Relaxed structures from a DFT study of an O vacancy near the interface of Al2O3 on 4H-SiC(0001)

They can include metastable forms and reference structures, such as a clean host or a free molecule. Learned potentials proposed many of the starting structures, and made any amorphous part.

A periodic cell (Al100C150H8O161Si150), relaxed in HSE06:
569
Lattice="10.6706 11.0892 0 -11.5242 11.0892 0 0.2194 0.2714 24.2736" pbc="T T T"
C 0.01 0.128 0.041
C -3.359 11.88 0.132
C 7.704 11.917 0.138
C -0.794 3.104 0.208
C -3.804 3.768 0.224
C -4.629 6.664 0.229
C 0.436 8.212 0.21
C -5.534 9.627 0.176
C 5.575 9.651 0.237
C -8.543 10.475 0.239
C -1.22 14.164 0.234
C -4.235 14.831 0.229
C -7.223 15.54 0.216
C 3.836 15.531 0.177
C -0.061 19.29 0.164
C 2.229 2.353 0.337
C -7.704 7.513 0.256
C 3.438 7.513 0.299
C -2.427 8.917 0.255
C 2.578 10.479 0.291
C -0.379 11.181 0.303
C -6.362 12.607 0.326
C 4.727 12.618 0.337
C 0.833 16.319 0.348
C 1.288 5.243 0.382
C -1.649 5.987 0.433
C 8.493 8.894 0.384
C 1.771 13.424 0.375
C -2.104 17.063 0.428
C -5.05 17.769 0.365
Si 0.447 1.827 0.772
Si -2.51 2.544 0.795
Si -6.38 6.196 0.763
Si 4.734 6.186 0.814
Si -4.217 8.407 0.793
Si -10.297 9.947 0.763
Si 8.985 10.7 0.757
Si -5.055 11.353 0.808
Si 6.036 11.376 0.847
Si -2.94 13.606 0.8
Si 1.238 18.1 0.85
Si -3.38 5.463 0.914
Si 1.702 7.019 0.878
Si -7.207 9.21 0.883
Si 3.903 9.213 0.929
Si 0.863 9.899 0.895
Si -2.107 10.68 0.865
Si 0.018 12.928 0.896
Si -5.931 14.361 0.88
Si 5.163 14.371 0.854
Si -3.822 16.522 0.948
Si 2.642 4.059 0.984
Si -1.189 7.706 0.988
Si 6.795 8.428 1.017
Si -8.054 12.164 0.975
Si 3.046 12.164 1.001
Si 2.187 15.145 0.996
Si -1.682 18.796 0.978
Si -0.398 4.749 1.059
Si -0.845 15.826 1.054
C 0.475 1.796 2.706
C -2.515 2.53 2.722
C -6.381 6.231 2.7
C -4.206 8.443 2.713
C -10.225 9.934 2.695
C 9 10.661 2.696
C -5.069 11.384 2.727
C -2.939 13.608 2.733
C 2.604 4.024 2.84
C -3.38 5.478 2.796
C 4.714 6.225 2.751
C 1.738 6.971 2.786
C -1.227 7.71 2.845
C -7.23 9.206 2.757
C 3.869 9.206 2.804
C 0.9 9.928 2.786
C -2.086 10.669 2.762
C 6.023 11.397 2.753
C -8.067 12.141 2.817
C 3.031 12.152 2.842
C 0.052 12.896 2.788
C -5.934 14.353 2.776
C 5.16 14.367 2.757
C 2.173 15.12 2.843
C -3.806 16.551 2.825
C 1.293 18.06 2.752
C -1.675 18.795 2.835
C -0.395 4.743 2.886
C 6.837 8.44 2.859
C -0.825 15.83 2.884
Si -5.93 7.953 3.348
Si -1.238 1.298 3.352
Si 0.897 3.5 3.43
Si -2.114 4.239 3.433
Si -5.095 5.004 3.389
Si 3.026 5.751 3.428
Si -2.949 7.21 3.408
Si 5.132 7.94 3.434
Si -8.944 8.705 3.367
Si 2.167 8.693 3.427
Si -0.81 9.442 3.423
Si -3.794 10.163 3.378
Si 7.301 10.178 3.4
Si -6.77 10.909 3.402
Si 4.326 10.913 3.434
Si -9.795 11.645 3.374
Si 1.315 11.649 3.428
Si -1.668 12.392 3.399
Si -4.645 13.113 3.375
Si 6.451 13.128 3.374
Si -7.632 13.875 3.432
Si 3.471 13.885 3.439
Si -2.541 15.317 3.448
Si -5.526 16.082 3.415
Si 2.6 16.856 3.405
Si -3.39 18.288 3.441
Si -1.249 20.537 3.384
Si 0.049 6.479 3.463
Si 0.469 14.604 3.463
Si -0.392 17.571 3.452
C -1.238 1.3 5.265
C 0.899 3.502 5.315
C -2.102 4.248 5.317
C -5.089 5.003 5.287
C 3.027 5.739 5.32
C 0.047 6.473 5.338
C -2.949 7.215 5.301
C 5.147 7.947 5.321
C -5.932 7.953 5.26
C -8.927 8.694 5.272
C 2.174 8.688 5.318
C -0.808 9.44 5.31
C -3.796 10.164 5.278
C 7.303 10.174 5.293
C -6.781 10.907 5.289
C 4.315 10.908 5.317
C -9.781 11.642 5.273
C 1.324 11.646 5.314
C -1.662 12.391 5.299
C -4.651 13.118 5.281
C 6.444 13.127 5.279
C -7.635 13.865 5.314
C 3.465 13.873 5.321
C 0.476 14.602 5.337
C -2.525 15.331 5.329
C -5.517 16.086 5.307
C 2.605 16.838 5.299
C -0.382 17.564 5.327
C -3.377 18.297 5.32
C -1.241 20.531 5.28
Si 0.468 1.78 5.914
Si 2.604 4.008 5.933
Si -0.386 4.74 5.936
Si -3.379 5.49 5.923
Si -6.358 6.237 5.918
Si 4.731 6.225 5.946
Si -1.24 7.712 5.929
Si -4.231 8.445 5.915
Si 6.864 8.446 5.927
Si -7.213 9.182 5.904
Si 3.879 9.184 5.947
Si 0.899 9.92 5.94
Si -2.094 10.665 5.919
Si 9.006 10.671 5.91
Si -5.075 11.393 5.91
Si 6.024 11.402 5.922
Si -8.071 12.135 5.907
Si 3.033 12.143 5.933
Si 0.045 12.875 5.94
Si -2.953 13.609 5.932
Si 8.146 13.612 5.917
Si -5.924 14.357 5.922
Si 5.177 14.367 5.922
Si 2.184 15.108 5.938
Si -0.813 15.834 5.945
Si -3.806 16.572 5.935
Si 1.325 18.061 5.93
Si -1.668 18.804 5.923
Si 0.467 21.011 5.906
Si 1.752 6.964 5.952
C 0.475 1.779 7.8
C 2.609 4.006 7.819
C -0.382 4.74 7.82
C -3.366 5.495 7.804
C 4.74 6.225 7.829
C 1.754 6.956 7.834
C -1.235 7.713 7.806
C -4.232 8.445 7.804
C 6.866 8.443 7.81
C -7.213 9.182 7.803
C 3.881 9.184 7.835
C 0.907 9.912 7.822
C -2.093 10.665 7.803
C 9.004 10.667 7.795
C -5.083 11.39 7.795
C 6.016 11.393 7.805
C -8.068 12.137 7.793
C 3.035 12.143 7.815
C 0.053 12.872 7.821
C -2.956 13.611 7.818
C 8.143 13.612 7.807
C -5.919 14.361 7.808
C 5.183 14.367 7.809
C 2.188 15.102 7.824
C -0.808 15.833 7.824
C -3.794 16.579 7.812
C 4.318 17.323 7.809
C 1.33 18.048 7.817
C -1.663 18.803 7.798
C 0.477 21 7.793
Si -0.817 3.005 8.424
Si -1.66 5.992 8.44
Si -2.523 8.938 8.436
Si 8.573 8.94 8.431
Si -8.493 10.418 8.433
Si -0.376 11.139 8.436
Si -3.387 11.881 8.435
Si 7.712 11.886 8.436
Si -6.355 12.632 8.414
Si 4.749 12.639 8.429
Si -9.34 13.369 8.434
Si -1.242 14.098 8.432
Si -7.204 15.586 8.442
Si 3.901 15.595 8.44
Si -2.088 17.082 8.44
Si 3.035 18.55 8.447
Si 0.044 19.275 8.436
Si -0.804 22.227 8.418
Si 1.326 5.229 8.461
Si -4.642 6.719 8.451
Si 3.458 7.455 8.464
Si 0.472 8.184 8.456
Si -5.507 9.671 8.455
Si 5.592 9.67 8.463
Si 2.607 10.424 8.462
Si 1.765 13.375 8.451
Si -4.216 14.869 8.456
Si 6.886 14.874 8.455
Si 0.901 16.323 8.458
Si -5.071 17.804 8.456
C -0.828 2.99 10.302
C -1.64 6.008 10.311
C -4.634 6.718 10.335
C 0.487 8.17 10.35
C -2.524 8.944 10.313
C 8.57 8.943 10.306
C -8.493 10.431 10.336
C -0.366 11.123 10.317
C -3.405 11.872 10.329
C 7.692 11.878 10.334
C -6.354 12.644 10.285
C 4.754 12.649 10.3
C -9.333 13.376 10.343
C -1.25 14.081 10.307
C -7.2 15.58 10.336
C 3.907 15.587 10.335
C -2.07 17.094 10.31
C -5.062 17.796 10.335
C 3.029 18.548 10.346
C 0.054 19.259 10.326
C -0.799 22.211 10.299
C 1.326 5.212 10.369
C 3.453 7.447 10.358
C -5.514 9.67 10.369
C 5.585 9.659 10.364
C 2.613 10.434 10.366
C 1.776 13.377 10.361
C -4.203 14.887 10.371
C 6.901 14.897 10.373
C 0.9 16.302 10.367
Si 0.47 1.765 10.886
Si 2.622 4.007 10.945
Si -0.413 4.727 10.932
Si 4.762 6.223 10.943
Si -2.094 10.659 10.904
Si 8.999 10.659 10.892
Si -8.046 12.16 10.937
Si 0.05 12.858 10.897
Si -2.962 13.592 10.883
Si 8.132 13.599 10.897
Si -5.906 14.357 10.912
Si 5.203 14.363 10.925
Si 2.205 15.101 10.947
Si -0.841 15.818 10.94
Si 4.336 17.322 10.938
Si -1.667 18.816 10.94
Si 0.477 20.977 10.931
Si -3.312 5.56 11.033
Si 1.754 6.925 10.979
Si -1.237 7.729 10.954
Si -4.221 8.434 10.996
Si 6.874 8.424 10.99
Si -7.224 9.185 10.954
Si 3.879 9.169 10.956
Si 0.911 9.889 10.955
Si -5.12 11.401 10.97
Si 5.979 11.386 10.977
Si 3.07 12.163 10.966
Si -3.743 16.635 11.025
Si 1.325 18.022 10.955
H 0.489 1.713 12.362
H 4.739 6.192 12.433
H 0.071 12.814 12.372
H 4.305 17.299 12.429
O -0.525 4.645 12.513
O -2.001 10.73 12.536
O 9.086 10.727 12.527
O -3.067 13.506 12.543
O -0.973 15.732 12.522
O 2.782 4.017 12.628
O 1.855 6.877 12.645
O -1.334 7.905 12.607
O -4.175 8.317 12.595
O 6.911 8.284 12.586
O 3.763 9.248 12.611
O -7.349 9.302 12.608
O 0.906 9.689 12.599
O 5.76 11.421 12.607
O -5.33 11.507 12.614
O -7.912 12.257 12.611
O 3.231 12.251 12.642
O 8.033 13.53 12.564
O -5.913 14.266 12.585
O 5.205 14.282 12.598
O 2.374 15.11 12.627
O 1.414 17.985 12.615
O -1.773 18.978 12.591
O 0.462 20.781 12.571
O -3.113 5.751 12.653
O -3.544 16.803 12.652
Al -2.97 7.446 13.545
Al 4.271 10.819 13.485
Al -6.858 10.896 13.501
Al -7.495 13.992 13.531
Al -3.421 18.486 13.532
Al 3.619 13.98 13.56
Al 1.617 19.6 13.628
Al -1.693 4.062 13.676
Al 2.068 8.485 13.676
Al -0.89 9.428 13.679
Al 9.148 12.121 13.742
Al -4.617 13.352 13.676
Al -2.168 15.127 13.656
Al -1.376 20.509 13.656
Al -1.942 12.093 13.764
Al 6.504 13.459 13.769
Al 2.148 16.492 13.929
Al 2.566 5.403 13.953
O -1.191 13.67 14.146
O -0.739 2.586 14.15
O -0.591 11.101 14.419
O 10.444 11.079 14.429
O -3.808 14.793 14.531
O -3.316 3.779 14.593
O -2.357 8.915 14.613
O -8.39 10.139 14.607
O 2.777 10.132 14.604
O -3.56 12.073 14.594
O 7.553 12.109 14.601
O -6.45 12.94 14.595
O 4.761 13.048 14.647
O -2.824 19.931 14.59
O 3.94 4.354 14.73
O 2.933 7.058 14.748
O 3.52 15.463 14.732
O 2.471 18.163 14.705
O 0.075 19.884 14.734
O 0.531 8.789 14.77
Al -10.05 10.999 14.902
Al 1.125 11.008 14.874
O -9.54 12.702 14.947
O 1.628 12.728 14.861
O 0.843 15.6 14.93
O 1.288 4.526 14.992
O -1.277 5.201 15.039
Al 0.304 13.837 15.04
Al 0.709 2.781 15.111
O -5.952 10.434 15.149
O -1.784 16.255 15.065
O -3.418 6.835 15.237
O 5.201 10.473 15.161
O -3.92 17.853 15.232
Al -3.062 5.162 15.713
Al -3.634 16.143 15.666
Al -4.423 11.168 15.785
Al 6.757 11.152 15.8
Al -0.288 16.529 15.941
Al 0.166 5.477 16.018
Al -7.297 9.601 16.059
Al 3.879 9.608 16.091
Al -2.898 8.401 16.219
Al -6.822 12.45 16.24
Al -3.371 19.388 16.188
Al 4.401 12.441 16.255
Al -7.104 15.441 16.424
Al 4.044 15.457 16.414
Al 2.88 7.147 16.513
Al 2.42 18.218 16.461
Al -0.016 19.663 16.516
O 1 6.894 16.611
Al 0.424 8.619 16.595
O 0.645 10.647 16.631
O -0.515 13.402 16.627
O 0.56 17.933 16.563
O -0.157 2.419 16.689
O -10.594 10.635 16.684
O -5.317 15.412 16.713
O -6.596 7.99 16.831
O -8.826 8.861 16.849
O 2.355 8.866 16.825
O 5.825 15.477 16.769
O 4.585 8.037 16.933
O -3.703 10.021 16.9
O 7.464 9.954 16.878
O -5.155 12.46 16.865
O 6.065 12.471 16.914
O -7.676 11.108 17.016
O 3.526 11.118 17.028
O -1.764 19.424 17.02
O -7.54 13.828 17.128
O 3.683 13.836 17.141
O -1.342 8.473 17.164
O 2.822 16.586 17.24
O -2.11 5.16 17.299
O 3.275 5.508 17.296
O -2.769 15.919 17.284
Al 0.118 0.938 17.609
Al -0.124 11.984 17.591
O -0.117 15.751 17.597
O 0.41 4.711 17.685
O -3.784 7.479 17.707
Al -4.64 14.003 17.666
Al 6.434 14.066 17.721
Al -1.478 14.542 17.706
Al -1.021 3.626 17.82
Al -9.21 10.452 17.849
O -4.175 18.472 17.764
Al 1.992 10.398 17.878
O -2.97 13.567 18.064
Al -5.462 7.754 18.187
O 8.098 13.911 18.229
Al 5.714 7.841 18.315
Al -2.409 6.542 18.36
O 9.311 11.442 18.407
O 1.481 12.132 18.415
Al 1.442 16.196 18.369
Al -3.097 17.217 18.381
Al 1.936 5.127 18.489
O -9.759 12.144 18.456
O -1.351 11.153 18.58
Al -8.277 13.147 18.587
Al 2.909 13.16 18.579
O 0.678 9.077 18.662
Al -3.969 10.261 18.687
Al 7.538 10.438 18.676
O 0.093 19.983 18.699
Al -1.602 19.578 18.775
O -5.549 9.448 18.871
Al -1.125 9.114 18.995
O 5.852 9.539 18.981
O -0.864 13.638 19.21
O 1.951 14.601 19.176
O -1.723 17.888 19.25
O -0.435 2.643 19.315
O 2.387 3.486 19.285
O -8.431 9.939 19.309
O 2.892 9.908 19.29
O -5.416 14.451 19.282
O -1.233 7.281 19.435
Al -2.349 12.467 19.404
O 5.721 14.571 19.376
O -5.704 6.44 19.495
O -6.949 12.199 19.455
O 4.245 12.262 19.478
Al 8.722 12.72 19.52
O 5.406 6.492 19.618
O -2.86 9.316 19.63
O -4.15 11.842 19.553
O 7.025 11.977 19.646
O 1.777 6.433 19.716
O 8.616 9.331 19.651
Al -6.811 10.4 19.654
Al 4.487 10.452 19.674
O 1.304 17.457 19.652
O -2.927 5.553 19.751
O -3.553 16.386 19.849
Al 1.427 19.414 19.778
Al -4.575 5.126 19.937
Al 1.913 8.396 19.854
Al -5.239 16.072 20.02
Al 0.603 13.875 20.104
Al 1.02 2.783 20.25
Al -5.583 13.054 20.415
O -7.616 8.111 20.52
Al 5.525 13.15 20.461
O 3.504 8.127 20.679
Al -1.632 6.325 20.925
Al -2.136 17.207 20.885
Al -6.629 6.853 21.045
O -0.835 9.68 20.997
O 1.12 12.43 21.056
O 0.701 4.205 21.224
O -1.884 12.206 21.203
O 0.228 15.213 21.187
Al 4.566 6.937 21.252
Al -2.547 9.195 21.425
O -6.584 10.308 21.425
O 9.296 12.337 21.433
O -10.075 12.469 21.353
Al 1.086 16.828 21.391
O 1.015 20.015 21.441
Al 1.591 5.806 21.472
O 1.448 9.086 21.518
Al 8.6 9.254 21.468
O 4.564 10.368 21.466
Al -0.339 11.34 21.519
O -3.173 18.483 21.46
O -7.031 13.576 21.57
O 4.002 13.632 21.616
O 2.997 16.539 21.597
O -0.521 17.864 21.646
O 3.477 5.51 21.661
O -0.039 6.851 21.74
O -2.793 7.417 21.725
O -4.64 5.184 21.775
O -4.297 13.369 21.775
O 6.786 13.503 21.802
O -5.452 15.856 21.79
O -5.363 7.875 21.86
O 7.306 10.473 21.888
O -1.274 20.896 21.871
O -1.852 4.741 22.015
O 5.894 7.973 21.985
Al -8.035 9.295 21.989
O -3.816 10.348 21.977
O -2.332 15.739 22.036
Al 3.102 9.329 22.059
Al 2.581 12.515 22.147
Al 0.06 0.429 22.232
Al -8.437 12.571 22.167
Al -3.25 12.018 22.389
Al 7.806 12.117 22.406
Al -3.433 4.013 22.537
Al 0.037 8.534 22.51
Al -5.333 9.594 22.486
Al 5.829 9.705 22.527
Al -3.981 15.022 22.52
Al -0.275 19.478 22.474
Al -4.192 6.808 22.577
Al 3.521 15.138 22.624
Al -7.248 15.228 22.551
Al -0.261 4.289 22.743
Al -0.712 15.267 22.739
Al -4.232 18.446 22.865
O -8.39 10.938 23.009
O -7.59 8.032 23.112
O 3.588 8.027 23.15
O -1.721 9.171 23.139
O 2.789 10.952 23.066
O -0.012 11.473 23.167
O -8.758 13.949 23.197
O 2.187 13.895 23.193
O 0.765 16.348 23.208
O 1.22 5.298 23.251
O -3.063 19.8 23.304
H -6.147 12.885 23.505
H 4.93 12.871 23.517
H -1.383 6.313 23.619
H -1.829 17.34 23.611
